Relaxed structures: Pnma LaYO3(100) on Fm-3m Ba2MgWO6(110)

1 cell of LaYO3(100) on 1 of Ba2MgWO6(110), with [001] along [1-10]; the film is strained by −2.7% and −4.9% in the plane and +3.1% along its normal. The learned potential PET-MAD placed the film on the substrate, for up to three pairs of terminations. DFT then relaxed up to 6 Å on each side of the interface, with the rest of the substrate held and the rest of the film rigid, and the same atoms of each slab alone.

The interface (14 Ba, 12 La, 7 Mg, 78 O, 7 W and 12 Y atoms), relaxed in r2SCAN+rVV10:
130
Lattice="5.7104 0 0 0 8.0757 0 0 0 51.2" pbc="T T F"
O 1.409 4.038 6.566
O 4.299 4.038 6.566
W 5.709 4.04 7.669
O 5.707 2.029 7.815
O 5.709 6.047 7.812
Ba 2.855 2.199 7.85
Ba 2.856 5.879 7.853
Mg 5.709 0.002 8.142
O 1.367 4.038 9.222
O 4.342 4.039 9.221
O 1.541 8.074 9.291
O 4.168 8.073 9.291
W 2.856 0.001 10.722
O 2.855 1.92 10.703
Ba 0.001 2.101 10.663
Mg 2.855 4.038 10.679
Ba 0 5.977 10.664
O 2.853 6.156 10.706
O 1.49 0 12.06
O 4.22 0 12.06
O 1.365 4.038 12.185
O 4.346 4.038 12.185
Mg 0 0 13.55
Ba 2.855 2.019 13.55
O 0 2.108 13.55
W 0 4.038 13.55
O 0 5.968 13.55
Ba 2.855 6.057 13.55
O 1.365 4.038 14.915
O 4.346 4.038 14.915
O 1.49 0 15.041
O 4.22 0 15.041
W 2.855 0 16.405
O 2.855 1.93 16.405
Ba 0 2.019 16.405
Mg 2.855 4.038 16.405
Ba 0 6.057 16.405
O 2.855 6.146 16.405
O 1.49 0 17.77
O 4.22 0 17.77
O 1.365 4.038 17.896
O 4.346 4.038 17.896
Mg 0 0 19.261
Ba 2.855 2.019 19.261
O 0 2.108 19.261
W 0 4.038 19.261
O 0 5.968 19.261
Ba 2.855 6.057 19.261
O 1.365 4.038 20.625
O 4.346 4.038 20.625
O 1.473 0 20.797
O 4.216 8.074 20.782
W 2.852 0 22.134
O 2.855 1.918 22.101
Ba 0 2.025 22.135
Mg 2.86 4.037 22.108
Ba -0.001 6.049 22.135
O 2.853 6.157 22.103
O 4.216 0 23.532
O 1.316 4.034 23.481
O 1.524 0.002 23.57
O 4.339 4.037 23.628
Ba 2.91 2.055 24.931
Ba 2.912 6.02 24.933
Mg 5.667 0 25.026
O 0.001 2.091 25.035
W 0.079 4.038 24.97
O 0.009 5.984 25.024
O 1.55 4.036 26.05
O 4.556 4.048 26.448
O 5.051 8.07 27.054
O 2.188 1.683 27.283
O 2.187 6.383 27.285
Y 0.138 2.018 27.877
Y 0.136 6.044 27.876
La 2.899 4.033 28.213
O 0.662 4.031 28.592
La 2.971 8.07 28.592
O 4.165 2.396 29.388
O 4.166 5.668 29.388
O 1.171 1.473 29.954
O 1.173 6.591 29.953
La 5.683 4.029 30.834
O 3.733 8.069 30.94
Y 2.948 1.987 31.28
Y 2.949 6.076 31.279
O 2.232 4.031 31.487
La 0.205 8.067 31.571
O 4.73 2.552 32.457
O 4.735 5.513 32.452
O 1.876 1.473 33.183
O 1.879 6.587 33.185
La 3.024 4.031 34.009
O 5.012 8.069 33.98
Y 0.078 2.013 34.386
Y 0.08 6.048 34.384
O 0.857 4.031 34.79
La 2.845 8.069 34.76
O 3.992 2.551 35.588
O 3.987 5.515 35.584
O 1.135 1.476 36.319
O 1.133 6.585 36.318
La 5.7 4.031 37.144
O 3.712 8.069 37.114
Y 2.936 2.012 37.519
Y 2.934 6.05 37.517
O 2.157 4.031 37.924
La 0.169 8.068 37.894
O 4.73 2.552 38.723
O 4.735 5.513 38.718
O 1.876 1.473 39.449
O 1.879 6.587 39.451
La 3.015 4.03 40.234
O 5.028 8.069 40.273
Y 0.095 2.019 40.67
Y 0.097 6.042 40.667
O 0.873 4.03 41.11
La 2.815 8.069 41.059
O 3.942 2.506 41.796
O 3.943 5.55 41.795
O 1.223 1.448 42.547
O 1.223 6.614 42.543
O 3.54 8.067 43.539
La 0.097 4.03 43.551
Y 3.053 2.121 43.706
Y 3.052 5.938 43.703
La 0.058 8.068 44.09
O 2.213 4.029 44.273
O 5.022 5.908 44.647
O 5.022 2.15 44.651

The strained slab of Pnma LaYO3(100) alone (12 La, 36 O and 12 Y atoms), relaxed in r2SCAN+rVV10:
60
Lattice="5.7104 0 0 0 8.0757 0 0 0 30.72" pbc="T T F"
O 2.17 1.862 6.674
O 2.17 6.193 6.674
O 5.065 8.065 7.022
La 2.898 4.027 7.282
Y 0.19 1.897 7.575
Y 0.191 6.158 7.574
O 0.614 4.027 7.709
La 2.951 8.065 7.785
O 4.091 2.554 8.789
O 4.092 5.502 8.789
O 1.106 1.519 9.483
O 1.107 6.537 9.482
La 5.659 4.027 10.241
O 3.725 8.066 10.221
Y 2.948 1.998 10.648
Y 2.949 6.058 10.647
O 2.174 4.028 10.981
La 0.163 8.065 11.064
O 4.724 2.55 11.865
O 4.728 5.51 11.859
O 1.87 1.47 12.591
O 1.873 6.584 12.592
La 3.017 4.028 13.417
O 5.005 8.066 13.387
Y 0.071 2.01 13.793
Y 0.073 6.046 13.792
O 0.85 4.028 14.198
La 2.838 8.066 14.168
O 3.985 2.548 14.996
O 3.981 5.512 14.991
O 1.129 1.473 15.726
O 1.126 6.582 15.726
O 3.705 8.066 16.521
La 5.694 4.028 16.551
Y 2.929 2.009 16.927
Y 2.927 6.047 16.924
O 2.15 4.028 17.332
La 0.163 8.065 17.302
O 4.724 2.55 18.131
O 4.728 5.51 18.125
O 1.87 1.47 18.857
O 1.873 6.584 18.858
La 3.009 4.027 19.642
O 5.021 8.066 19.68
Y 0.089 2.016 20.078
Y 0.09 6.039 20.075
O 0.867 4.028 20.518
La 2.809 8.066 20.467
O 3.936 2.503 21.204
O 3.937 5.548 21.203
O 1.217 1.446 21.954
O 1.217 6.611 21.951
O 3.533 8.064 22.947
La 0.091 4.027 22.959
Y 3.046 2.118 23.114
Y 3.045 5.935 23.11
La 0.051 8.065 23.498
O 2.206 4.026 23.681
O 5.015 2.147 24.059
O 5.016 5.906 24.055
